Relaxed structures from a DFT study of H at the coincidence interface of Cu(111) with Ta-terminated rock-salt TaN(111)

They can include metastable forms and reference structures, such as a clean host or a free molecule. Learned potentials proposed many of the starting structures, and made any amorphous part.

A periodic cell (Cu91HN27Ta36), relaxed in r2SCAN with the first 31 atoms held:
155
Lattice="8.849 2.1896 0 -6.3207 6.5687 0 -0.1344 -0.0832 24.7872" pbc="T T T"
N 7.215 2.768 20.003
N 2.068 4.055 20.027
N 5.17 4.877 20.002
N -0.067 6.263 20.035
N 3.069 7.155 19.972
N 1.239 1.227 20.11
N 4.241 1.917 20.127
N -2.952 5.534 20.111
N -0.879 3.367 20.163
Ta 1.726 5.855 21.244
Ta 2.958 0.715 21.276
Ta 5.993 1.456 21.348
Ta 3.802 3.659 21.331
Ta 0.859 2.966 21.392
Ta -4.254 4.325 21.374
Ta -1.238 5.134 21.383
Ta -6.3 6.526 21.372
Ta -2.135 2.138 21.494
Cu 2.815 2.217 23.488
Cu 1.881 4.418 23.471
Cu -4.516 6.466 23.514
Cu 0.386 6.465 23.469
Cu 2.893 6.743 23.49
Cu -1.986 6.762 23.5
Cu 0.352 1.827 23.629
Cu 7.64 2.165 23.6
Cu 5.226 2.514 23.591
Cu -0.539 4.129 23.614
Cu -2.955 4.54 23.603
Cu 4.375 4.782 23.573
Cu -2.065 2.259 23.967
Cu 3.163 3.799 0.807
Cu -0.682 5.928 0.815
Cu -5.778 6.007 0.815
Cu 1.848 5.969 0.796
Cu 1.873 1.562 0.888
Cu 4.343 1.599 0.881
Cu 0.671 3.712 0.904
Cu -3.182 6.009 0.885
Cu 4.4 6.076 0.873
Cu 0.483 8.128 0.891
Cu -0.678 1.545 1.036
Cu -1.901 3.823 1.032
Cu 5.598 3.805 1.017
Cu 0.587 5.248 2.902
Cu -4.48 5.276 2.944
Cu 3.112 5.253 2.89
Cu 1.843 7.436 2.896
Cu 0.61 0.86 2.991
Cu 3.114 0.872 2.993
Cu 4.356 3.046 2.989
Cu 6.889 3.037 3.005
Cu -0.655 3.061 3.006
Cu 1.879 3.051 2.96
Cu -1.947 5.279 2.992
Cu 5.625 5.271 2.998
Cu -0.702 7.42 2.957
Cu -1.95 2.333 5.021
Cu 0.599 2.331 5.037
Cu 5.626 2.318 5.041
Cu 8.173 2.314 5.013
Cu -3.222 4.542 5.033
Cu -0.674 4.538 5.016
Cu 1.853 4.53 4.985
Cu 4.355 4.527 5.015
Cu 0.584 6.705 4.987
Cu 3.103 6.715 4.979
Cu 3.109 2.33 5.08
Cu -4.471 6.715 5.071
Cu -1.952 6.719 5.075
Cu -0.677 1.583 7.041
Cu -1.945 3.815 7.042
Cu 5.606 3.798 7.048
Cu 0.605 3.817 7.051
Cu 3.086 3.807 7.118
Cu -5.739 5.964 7.105
Cu -0.67 6.003 7.099
Cu 1.85 5.991 7.066
Cu 4.34 6 7.059
Cu 0.583 8.143 7.063
Cu 1.842 1.609 7.162
Cu 4.371 1.607 7.169
Cu -3.219 5.989 7.156
Cu -0.637 3.05 9.001
Cu 6.85 3.035 9.015
Cu 5.607 5.311 9.023
Cu 0.628 5.28 9.142
Cu 0.551 0.79 9.169
Cu 1.795 3.064 9.242
Cu 4.302 3.131 9.192
Cu -4.46 5.226 9.239
Cu -1.869 5.289 9.155
Cu 3.089 5.288 9.202
Cu 1.829 7.424 9.19
Cu 3.102 0.877 9.258
Cu -0.672 7.492 9.251
Cu -1.958 2.353 10.837
Cu -0.443 4.355 11.105
Cu 0.464 2.021 11.247
Cu 7.781 2.271 11.232
Cu 2.954 2.326 11.349
Cu 5.39 2.613 11.301
Cu -2.883 4.6 11.251
Cu 4.465 4.877 11.277
Cu -4.422 6.588 11.34
Cu 1.982 4.518 11.372
Cu 0.518 6.603 11.375
Cu -1.875 6.829 11.351
Cu 3.004 6.841 11.384
H -0.668 3.571 12.75
Ta -2.027 2.275 13.323
Ta 0.194 0.161 13.455
Ta 3.092 0.861 13.545
Ta 5.987 1.51 13.531
Ta 1.051 3.055 13.544
Ta 3.892 3.695 13.514
Ta -4.105 4.524 13.491
Ta -1.161 5.287 13.514
Ta 1.806 5.938 13.667
N -0.345 1.831 14.741
N 5.666 3.324 14.694
N -2.395 3.956 14.739
N 1.436 7.794 14.711
N 3.63 5.46 14.772
N -4.506 6.193 14.805
N 2.634 2.489 14.944
N 0.381 4.617 14.895
N -1.619 6.892 14.939
Ta 2.222 4.342 15.992
Ta 0.227 6.461 16.009
Ta 3.041 7.15 16.134
Ta 1.225 1.192 16.184
Ta 4.462 2.155 16.163
Ta 7.257 2.798 16.155
Ta -0.885 3.356 16.196
Ta 5.239 4.943 16.162
Ta -2.954 5.545 16.188
N 3.093 0.856 17.176
N 1.013 3.042 17.263
N -1.113 5.261 17.255
N 3.755 3.791 17.427
N 1.737 5.871 17.515
N -0.282 7.962 17.474
N -0.02 -0.037 17.608
N -4.241 4.343 17.59
N -2.108 2.148 17.682
Ta -0.271 1.84 18.716
Ta 2.556 2.358 18.694
Ta 5.394 3.08 18.698
Ta -2.372 4.007 18.71
Ta 0.347 4.535 18.699
Ta -4.462 6.227 18.67
Ta -1.756 6.802 18.7
Ta 3.379 5.318 18.887
Ta 1.25 7.529 18.907

A periodic cell (Cu91HN27Ta36), relaxed in r2SCAN with the first 31 atoms held:
155
Lattice="8.849 2.1896 0 -6.3207 6.5687 0 -0.1344 -0.0832 24.7872" pbc="T T T"
N 7.215 2.768 20.003
N 2.068 4.055 20.027
N 5.17 4.877 20.002
N -0.067 6.263 20.035
N 3.069 7.155 19.972
N 1.239 1.227 20.11
N 4.241 1.917 20.127
N -2.952 5.534 20.111
N -0.879 3.367 20.163
Ta 1.726 5.855 21.244
Ta 2.958 0.715 21.276
Ta 5.993 1.456 21.348
Ta 3.802 3.659 21.331
Ta 0.859 2.966 21.392
Ta -4.254 4.325 21.374
Ta -1.238 5.134 21.383
Ta -6.3 6.526 21.372
Ta -2.135 2.138 21.494
Cu 2.815 2.217 23.488
Cu 1.881 4.418 23.471
Cu -4.516 6.466 23.514
Cu 0.386 6.465 23.469
Cu 2.893 6.743 23.49
Cu -1.986 6.762 23.5
Cu 0.352 1.827 23.629
Cu 7.64 2.165 23.6
Cu 5.226 2.514 23.591
Cu -0.539 4.129 23.614
Cu -2.955 4.54 23.603
Cu 4.375 4.782 23.573
Cu -2.065 2.259 23.967
Cu 3.159 3.79 0.807
Cu -0.686 5.918 0.814
Cu 1.844 5.96 0.796
Cu 3.069 8.187 0.817
Cu 1.87 1.552 0.889
Cu 4.34 1.59 0.879
Cu 0.667 3.701 0.905
Cu -3.186 5.998 0.888
Cu 4.395 6.065 0.877
Cu 0.481 8.117 0.89
Cu -0.681 1.534 1.035
Cu -1.905 3.813 1.036
Cu 5.596 3.796 1.016
Cu 0.581 5.23 2.904
Cu 3.104 5.236 2.893
Cu -4.486 5.258 2.948
Cu 1.838 7.42 2.897
Cu 0.605 0.844 2.993
Cu 3.109 0.854 2.993
Cu -0.66 3.043 3.009
Cu 1.873 3.034 2.962
Cu 4.35 3.03 2.985
Cu 6.884 3.021 3.004
Cu -1.952 5.261 2.996
Cu 5.619 5.254 3
Cu -0.707 7.402 2.954
Cu -1.957 2.31 5.023
Cu 0.591 2.309 5.044
Cu 5.618 2.293 5.034
Cu 8.167 2.293 5.014
Cu -3.23 4.517 5.036
Cu -0.681 4.513 5.022
Cu 1.841 4.505 4.992
Cu 4.346 4.503 5.014
Cu 0.576 6.681 4.987
Cu 3.093 6.69 4.984
Cu 3.102 2.305 5.077
Cu -4.479 6.691 5.072
Cu -1.958 6.693 5.075
Cu -0.686 1.558 7.048
Cu -1.954 3.788 7.049
Cu 5.597 3.766 7.041
Cu 0.59 3.786 7.071
Cu 3.074 3.775 7.112
Cu -5.749 5.935 7.109
Cu -0.675 5.971 7.104
Cu 1.833 5.956 7.077
Cu 4.33 5.969 7.062
Cu 0.575 8.114 7.054
Cu 1.831 1.577 7.163
Cu 4.362 1.576 7.161
Cu -3.227 5.959 7.154
Cu -0.661 3.019 9.027
Cu 6.842 2.988 9.008
Cu 5.601 5.264 9.02
Cu 0.533 0.758 9.178
Cu 1.777 3.027 9.246
Cu 4.288 3.096 9.177
Cu -4.467 5.191 9.236
Cu 0.599 5.227 9.192
Cu 3.071 5.25 9.192
Cu -1.873 5.261 9.158
Cu 1.814 7.381 9.188
Cu -0.677 7.454 9.233
Cu 3.09 0.848 9.252
Cu -1.978 2.264 10.847
Cu 7.758 2.202 11.247
Cu -0.465 4.23 11.232
Cu -2.892 4.503 11.186
Cu 0.424 1.98 11.276
Cu 2.932 2.318 11.348
Cu 5.365 2.572 11.284
Cu 4.437 4.83 11.261
Cu -4.445 6.576 11.316
Cu -1.88 6.828 11.309
Cu 1.962 4.506 11.369
Cu 0.488 6.539 11.38
Cu 3 6.813 11.369
H -2.804 5.766 12.721
Ta -1.957 2.366 13.318
Ta 0.211 0.179 13.452
Ta 5.988 1.525 13.529
Ta 1.014 3.079 13.523
Ta 3.901 3.713 13.518
Ta -4.122 4.512 13.476
Ta -1.105 5.263 13.522
Ta 3.082 0.909 13.56
Ta 1.816 5.958 13.662
N -0.339 1.839 14.749
N 5.686 3.349 14.656
N -2.404 3.997 14.749
N 1.448 7.804 14.686
N 3.637 5.481 14.784
N -4.489 6.191 14.809
N 2.622 2.51 14.943
N 0.402 4.644 14.911
N -1.624 6.886 14.937
Ta 2.23 4.346 15.977
Ta 0.22 6.51 16.025
Ta 7.249 2.79 16.134
Ta 3.026 7.166 16.146
Ta 1.227 1.192 16.186
Ta 4.477 2.164 16.154
Ta -0.886 3.372 16.201
Ta 5.25 4.934 16.152
Ta -2.954 5.562 16.212
N 3.099 0.877 17.182
N 1.013 3.049 17.257
N -1.103 5.274 17.257
N 3.76 3.79 17.42
N 1.731 5.868 17.509
N -0.294 7.978 17.502
N -0.029 -0.022 17.617
N -4.244 4.336 17.582
N -2.099 2.14 17.675
Ta -0.266 1.848 18.718
Ta 2.551 2.365 18.697
Ta 5.391 3.096 18.709
Ta -2.373 4.004 18.705
Ta 0.348 4.538 18.703
Ta -4.467 6.222 18.666
Ta -1.763 6.797 18.705
Ta 3.377 5.319 18.878
Ta 1.256 7.527 18.91

A periodic cell (Cu91HN27Ta36), relaxed in r2SCAN with the first 31 atoms held:
155
Lattice="8.849 2.1896 0 -6.3207 6.5687 0 -0.1344 -0.0832 24.7872" pbc="T T T"
N 7.215 2.768 20.003
N 2.068 4.055 20.027
N 5.17 4.877 20.002
N -0.067 6.263 20.035
N 3.069 7.155 19.972
N 1.239 1.227 20.11
N 4.241 1.917 20.127
N -2.952 5.534 20.111
N -0.879 3.367 20.163
Ta 1.726 5.855 21.244
Ta 2.958 0.715 21.276
Ta 5.993 1.456 21.348
Ta 3.802 3.659 21.331
Ta 0.859 2.966 21.392
Ta -4.254 4.325 21.374
Ta -1.238 5.134 21.383
Ta -6.3 6.526 21.372
Ta -2.135 2.138 21.494
Cu 2.815 2.217 23.488
Cu 1.881 4.418 23.471
Cu -4.516 6.466 23.514
Cu 0.386 6.465 23.469
Cu 2.893 6.743 23.49
Cu -1.986 6.762 23.5
Cu 0.352 1.827 23.629
Cu 7.64 2.165 23.6
Cu 5.226 2.514 23.591
Cu -0.539 4.129 23.614
Cu -2.955 4.54 23.603
Cu 4.375 4.782 23.573
Cu -2.065 2.259 23.967
Cu 3.162 3.789 0.807
Cu -0.684 5.917 0.816
Cu 1.847 5.959 0.796
Cu 3.071 8.186 0.817
Cu 1.873 1.551 0.888
Cu 4.343 1.589 0.879
Cu 0.67 3.701 0.904
Cu -3.183 5.997 0.889
Cu 4.399 6.064 0.877
Cu 0.483 8.117 0.891
Cu -0.678 1.534 1.035
Cu -1.902 3.813 1.036
Cu 5.598 3.795 1.016
Cu 0.585 5.229 2.905
Cu 3.109 5.235 2.892
Cu -4.482 5.257 2.947
Cu 1.841 7.418 2.896
Cu 0.609 0.843 2.992
Cu 3.114 0.853 2.994
Cu -0.655 3.043 3.008
Cu 1.878 3.032 2.961
Cu 4.354 3.028 2.986
Cu 6.888 3.019 3.004
Cu -1.948 5.26 2.998
Cu 5.624 5.253 3.001
Cu -0.702 7.401 2.956
Cu -1.949 2.309 5.023
Cu 0.598 2.307 5.042
Cu 5.625 2.292 5.037
Cu 8.172 2.291 5.012
Cu -3.224 4.515 5.036
Cu -0.675 4.512 5.024
Cu 1.848 4.503 4.991
Cu 4.352 4.5 5.013
Cu 0.582 6.679 4.989
Cu 3.098 6.688 4.983
Cu 3.109 2.303 5.077
Cu -4.472 6.689 5.071
Cu -1.952 6.692 5.078
Cu -0.675 1.554 7.046
Cu -1.947 3.785 7.048
Cu 5.606 3.766 7.041
Cu 0.6 3.783 7.069
Cu 3.083 3.772 7.114
Cu -5.742 5.932 7.104
Cu -0.668 5.969 7.111
Cu 1.841 5.952 7.076
Cu 4.334 5.965 7.058
Cu 0.581 8.112 7.058
Cu 1.842 1.574 7.159
Cu 4.372 1.574 7.166
Cu -3.219 5.956 7.158
Cu -0.653 3.019 9.019
Cu 6.852 2.995 9.008
Cu 5.603 5.272 9.017
Cu 0.555 0.747 9.173
Cu 1.792 3.022 9.242
Cu 4.306 3.097 9.177
Cu -4.459 5.181 9.228
Cu 0.609 5.226 9.192
Cu 3.081 5.246 9.201
Cu -1.866 5.252 9.166
Cu 1.823 7.376 9.18
Cu 3.106 0.842 9.254
Cu -0.67 7.452 9.251
Cu -1.988 2.292 10.841
Cu 0.411 2.009 11.215
Cu 7.782 2.216 11.217
Cu -0.444 4.247 11.232
Cu 2.98 2.318 11.322
Cu 5.393 2.564 11.285
Cu -2.852 4.542 11.25
Cu 4.462 4.846 11.278
Cu -4.392 6.523 11.309
Cu 1.982 4.495 11.377
Cu 0.507 6.551 11.38
Cu -1.875 6.792 11.352
Cu 3.003 6.807 11.374
H 1.459 1.371 12.709
Ta -1.924 2.333 13.312
Ta 0.171 0.117 13.456
Ta 6.018 1.515 13.531
Ta 1.018 3.095 13.536
Ta 3.92 3.684 13.514
Ta -4.079 4.545 13.475
Ta -1.133 5.255 13.51
Ta 3.145 0.852 13.559
Ta 1.826 5.937 13.67
N 5.7 3.337 14.654
N -2.386 3.958 14.743
N 3.648 5.466 14.717
N -0.303 1.813 14.751
N -4.498 6.215 14.801
N 1.463 7.794 14.764
N 2.621 2.487 14.941
N 0.417 4.62 14.911
N -1.6 6.885 14.94
Ta 2.278 4.338 16.009
Ta 0.224 6.458 15.981
Ta 5.216 4.931 16.137
Ta 3.088 7.125 16.149
Ta 1.249 1.193 16.209
Ta 4.471 2.172 16.158
Ta 7.244 2.827 16.152
Ta -0.868 3.35 16.199
Ta -2.961 5.54 16.186
N 3.119 0.857 17.18
N -1.109 5.257 17.248
N 1.027 3.052 17.261
N 3.764 3.778 17.465
N 1.734 5.873 17.502
N -0.277 7.965 17.456
N -0.029 -0.043 17.589
N -4.216 4.327 17.616
N -2.122 2.169 17.679
Ta -0.275 1.836 18.71
Ta 2.545 2.348 18.7
Ta 5.412 3.074 18.705
Ta -2.357 4.017 18.716
Ta 0.353 4.536 18.7
Ta -4.471 6.224 18.664
Ta -1.746 6.8 18.7
Ta 3.377 5.326 18.897
Ta 1.249 7.526 18.894

A periodic cell (Cu91HN27Ta36), relaxed in r2SCAN with the first 31 atoms held:
155
Lattice="8.849 2.1896 0 -6.3207 6.5687 0 -0.1344 -0.0832 24.7872" pbc="T T T"
N 7.215 2.768 20.003
N 2.068 4.055 20.027
N 5.17 4.877 20.002
N -0.067 6.263 20.035
N 3.069 7.155 19.972
N 1.239 1.227 20.11
N 4.241 1.917 20.127
N -2.952 5.534 20.111
N -0.879 3.367 20.163
Ta 1.726 5.855 21.244
Ta 2.958 0.715 21.276
Ta 5.993 1.456 21.348
Ta 3.802 3.659 21.331
Ta 0.859 2.966 21.392
Ta -4.254 4.325 21.374
Ta -1.238 5.134 21.383
Ta -6.3 6.526 21.372
Ta -2.135 2.138 21.494
Cu 2.815 2.217 23.488
Cu 1.881 4.418 23.471
Cu -4.516 6.466 23.514
Cu 0.386 6.465 23.469
Cu 2.893 6.743 23.49
Cu -1.986 6.762 23.5
Cu 0.352 1.827 23.629
Cu 7.64 2.165 23.6
Cu 5.226 2.514 23.591
Cu -0.539 4.129 23.614
Cu -2.955 4.54 23.603
Cu 4.375 4.782 23.573
Cu -2.065 2.259 23.967
Cu 3.172 3.785 0.805
Cu -0.675 5.914 0.816
Cu -5.769 5.992 0.818
Cu 1.856 5.954 0.796
Cu 1.883 1.546 0.886
Cu 4.353 1.585 0.88
Cu 0.68 3.695 0.9
Cu -3.174 5.993 0.89
Cu 4.409 6.061 0.877
Cu 0.493 8.112 0.892
Cu -0.67 1.53 1.032
Cu -1.893 3.81 1.037
Cu 5.608 3.791 1.018
Cu -4.465 5.249 2.95
Cu 0.6 5.22 2.902
Cu 3.125 5.227 2.891
Cu 1.857 7.41 2.896
Cu 0.625 0.835 2.988
Cu 3.131 0.846 2.995
Cu -0.639 3.035 3.007
Cu 1.893 3.024 2.957
Cu 4.37 3.021 2.985
Cu 6.904 3.013 3.003
Cu 5.64 5.247 3.003
Cu -1.932 5.253 3.001
Cu -0.687 7.393 2.956
Cu -1.928 2.3 5.022
Cu 0.621 2.296 5.038
Cu 5.645 2.283 5.032
Cu 8.195 2.28 5.008
Cu -3.201 4.505 5.043
Cu -0.654 4.5 5.027
Cu 1.869 4.49 4.985
Cu 4.372 4.492 5.014
Cu 0.603 6.665 4.985
Cu 3.122 6.676 4.983
Cu 3.132 2.293 5.077
Cu -4.448 6.678 5.07
Cu -1.928 6.681 5.083
Cu -0.65 1.542 7.041
Cu 5.63 3.756 7.038
Cu 0.607 8.096 7.043
Cu -1.919 3.772 7.057
Cu 0.627 3.768 7.067
Cu 3.109 3.759 7.111
Cu -5.711 5.919 7.096
Cu 1.868 5.93 7.067
Cu -0.641 5.952 7.119
Cu 4.364 5.953 7.069
Cu 1.871 1.562 7.159
Cu 4.401 1.56 7.166
Cu -3.19 5.943 7.166
Cu -0.609 3.003 9.024
Cu 6.874 2.976 8.992
Cu 5.644 5.253 9.032
Cu 1.861 7.337 9.133
Cu 0.586 0.74 9.16
Cu 1.827 3.01 9.244
Cu 4.329 3.078 9.168
Cu -4.424 5.168 9.244
Cu -1.837 5.233 9.186
Cu 0.64 5.203 9.203
Cu 3.119 5.223 9.207
Cu 3.134 0.829 9.261
Cu -0.64 7.429 9.25
Cu -1.913 2.259 10.843
Cu 7.894 2.155 11.09
Cu 5.418 2.515 11.247
Cu 0.5 1.968 11.265
Cu -0.409 4.218 11.251
Cu -2.828 4.518 11.272
Cu 4.517 4.801 11.278
Cu -4.391 6.531 11.341
Cu 2.983 2.301 11.351
Cu 2.011 4.487 11.386
Cu 0.512 6.545 11.387
Cu -1.875 6.779 11.363
Cu 3.044 6.762 11.375
H 7.298 2.743 12.729
Ta -1.959 2.409 13.329
Ta 0.231 0.17 13.45
Ta 1.014 3.072 13.534
Ta 3.91 3.703 13.524
Ta -4.093 4.55 13.484
Ta -1.142 5.268 13.515
Ta 3.092 0.873 13.554
Ta 5.979 1.503 13.556
Ta 1.813 5.95 13.671
N 5.695 3.348 14.662
N 3.642 5.478 14.749
N 1.456 7.808 14.705
N -0.34 1.83 14.762
N -2.401 3.971 14.76
N -4.508 6.201 14.82
N 2.62 2.496 14.946
N 0.405 4.638 14.915
N -1.629 6.884 14.947
Ta 2.252 4.337 15.989
Ta 0.221 6.491 16.015
Ta 7.239 2.79 16.141
Ta 3.029 7.139 16.142
Ta 1.233 1.205 16.202
Ta 4.468 2.17 16.159
Ta -0.871 3.369 16.218
Ta 5.223 4.923 16.152
Ta -2.947 5.559 16.187
N 3.102 0.861 17.185
N 1.022 3.055 17.27
N -1.11 5.273 17.26
N 3.753 3.786 17.45
N 1.73 5.866 17.513
N -0.293 7.967 17.49
N -0.026 -0.035 17.602
N -4.237 4.339 17.583
N -2.11 2.15 17.67
Ta -0.275 1.837 18.712
Ta 2.547 2.352 18.701
Ta 5.4 3.087 18.704
Ta -2.374 4.008 18.706
Ta 0.345 4.537 18.703
Ta -4.468 6.222 18.665
Ta -1.761 6.799 18.708
Ta 3.377 5.325 18.892
Ta 1.253 7.528 18.906

A periodic cell (Cu91HN27Ta36), relaxed in r2SCAN with the first 31 atoms held:
155
Lattice="8.849 2.1896 0 -6.3207 6.5687 0 -0.1344 -0.0832 24.7872" pbc="T T T"
N 7.215 2.768 20.003
N 2.068 4.055 20.027
N 5.17 4.877 20.002
N -0.067 6.263 20.035
N 3.069 7.155 19.972
N 1.239 1.227 20.11
N 4.241 1.917 20.127
N -2.952 5.534 20.111
N -0.879 3.367 20.163
Ta 1.726 5.855 21.244
Ta 2.958 0.715 21.276
Ta 5.993 1.456 21.348
Ta 3.802 3.659 21.331
Ta 0.859 2.966 21.392
Ta -4.254 4.325 21.374
Ta -1.238 5.134 21.383
Ta -6.3 6.526 21.372
Ta -2.135 2.138 21.494
Cu 2.815 2.217 23.488
Cu 1.881 4.418 23.471
Cu -4.516 6.466 23.514
Cu 0.386 6.465 23.469
Cu 2.893 6.743 23.49
Cu -1.986 6.762 23.5
Cu 0.352 1.827 23.629
Cu 7.64 2.165 23.6
Cu 5.226 2.514 23.591
Cu -0.539 4.129 23.614
Cu -2.955 4.54 23.603
Cu 4.375 4.782 23.573
Cu -2.065 2.259 23.967
Cu 3.152 3.785 0.807
Cu -0.693 5.912 0.813
Cu 1.837 5.955 0.796
Cu 3.063 8.181 0.818
Cu 1.864 1.546 0.891
Cu 4.333 1.585 0.877
Cu 0.661 3.694 0.905
Cu -3.193 5.991 0.89
Cu 4.389 6.059 0.878
Cu 0.473 8.112 0.887
Cu -0.686 1.528 1.036
Cu -1.912 3.807 1.037
Cu 5.59 3.791 1.014
Cu -4.498 5.249 2.949
Cu 0.569 5.221 2.903
Cu 3.093 5.227 2.892
Cu 1.825 7.411 2.895
Cu 0.593 0.834 2.997
Cu 3.097 0.844 2.995
Cu -0.67 3.034 3.011
Cu 1.861 3.024 2.964
Cu 4.338 3.019 2.982
Cu 6.873 3.01 3.003
Cu 5.609 5.244 2.999
Cu -1.963 5.252 2.997
Cu -0.719 7.392 2.951
Cu -1.97 2.296 5.022
Cu 0.576 2.296 5.049
Cu 5.601 2.279 5.032
Cu 8.149 2.28 5.018
Cu -3.244 4.504 5.034
Cu -0.696 4.5 5.025
Cu 1.824 4.492 4.99
Cu 4.33 4.488 5.008
Cu 0.558 6.669 4.983
Cu 3.075 6.678 4.982
Cu 3.085 2.289 5.076
Cu -4.496 6.676 5.078
Cu -1.975 6.679 5.077
Cu 5.579 3.749 7.036
Cu -1.971 3.769 7.046
Cu 4.308 5.954 7.048
Cu -0.705 1.538 7.055
Cu 0.571 3.769 7.076
Cu 3.053 3.756 7.101
Cu 1.804 5.944 7.069
Cu -0.697 5.955 7.106
Cu 0.55 8.097 7.057
Cu 3.076 8.108 7.118
Cu 1.811 1.558 7.17
Cu 4.341 1.556 7.161
Cu -3.249 5.94 7.16
Cu -0.684 2.993 9.032
Cu 6.817 2.966 9.014
Cu 5.58 5.253 9.005
Cu 3.024 5.237 9.146
Cu 0.515 0.737 9.198
Cu 1.753 3.005 9.25
Cu 4.265 3.072 9.16
Cu -4.495 5.169 9.241
Cu -1.899 5.233 9.155
Cu 0.564 5.207 9.201
Cu -0.71 7.425 9.248
Cu 1.783 7.365 9.198
Cu 3.071 0.826 9.263
Cu -2.022 2.248 10.847
Cu 4.35 4.767 11.122
Cu -0.504 4.206 11.24
Cu -2.921 4.525 11.21
Cu 0.402 1.96 11.296
Cu 7.743 2.19 11.259
Cu 5.34 2.505 11.269
Cu -4.431 6.552 11.348
Cu 2.91 2.304 11.354
Cu 1.916 4.493 11.374
Cu 0.466 6.527 11.39
Cu -1.917 6.756 11.358
Cu 2.993 6.799 11.381
H 5.139 4.97 12.736
Ta -1.872 2.332 13.332
Ta 0.212 0.16 13.465
Ta 6.007 1.517 13.538
Ta 1.03 3.07 13.531
Ta 3.896 3.682 13.526
Ta -4.081 4.585 13.486
Ta -1.138 5.254 13.518
Ta 3.108 0.868 13.556
Ta 1.827 5.947 13.671
N 5.7 3.347 14.656
N 3.657 5.474 14.728
N 1.46 7.801 14.723
N -0.322 1.826 14.766
N -2.392 3.96 14.762
N -4.494 6.197 14.831
N 2.623 2.49 14.947
N 0.418 4.629 14.918
N -1.61 6.887 14.943
Ta 2.271 4.347 16.008
Ta 0.221 6.483 16
Ta 7.241 2.801 16.149
Ta 5.216 4.921 16.143
Ta 3.046 7.116 16.14
Ta 1.248 1.208 16.187
Ta 4.473 2.172 16.153
Ta -0.866 3.369 16.219
Ta -2.937 5.551 16.214
N 3.107 0.866 17.186
N 1.03 3.05 17.267
N -1.095 5.269 17.267
N 3.757 3.777 17.46
N 1.726 5.872 17.516
N -0.285 7.968 17.48
N -0.019 -0.04 17.585
N -4.232 4.336 17.593
N -2.114 2.155 17.671
Ta -0.273 1.833 18.708
Ta 2.549 2.35 18.705
Ta 5.404 3.086 18.707
Ta -2.371 4.006 18.708
Ta 0.353 4.532 18.706
Ta -4.468 6.225 18.665
Ta -1.755 6.8 18.706
Ta 3.377 5.327 18.89
Ta 1.252 7.529 18.906
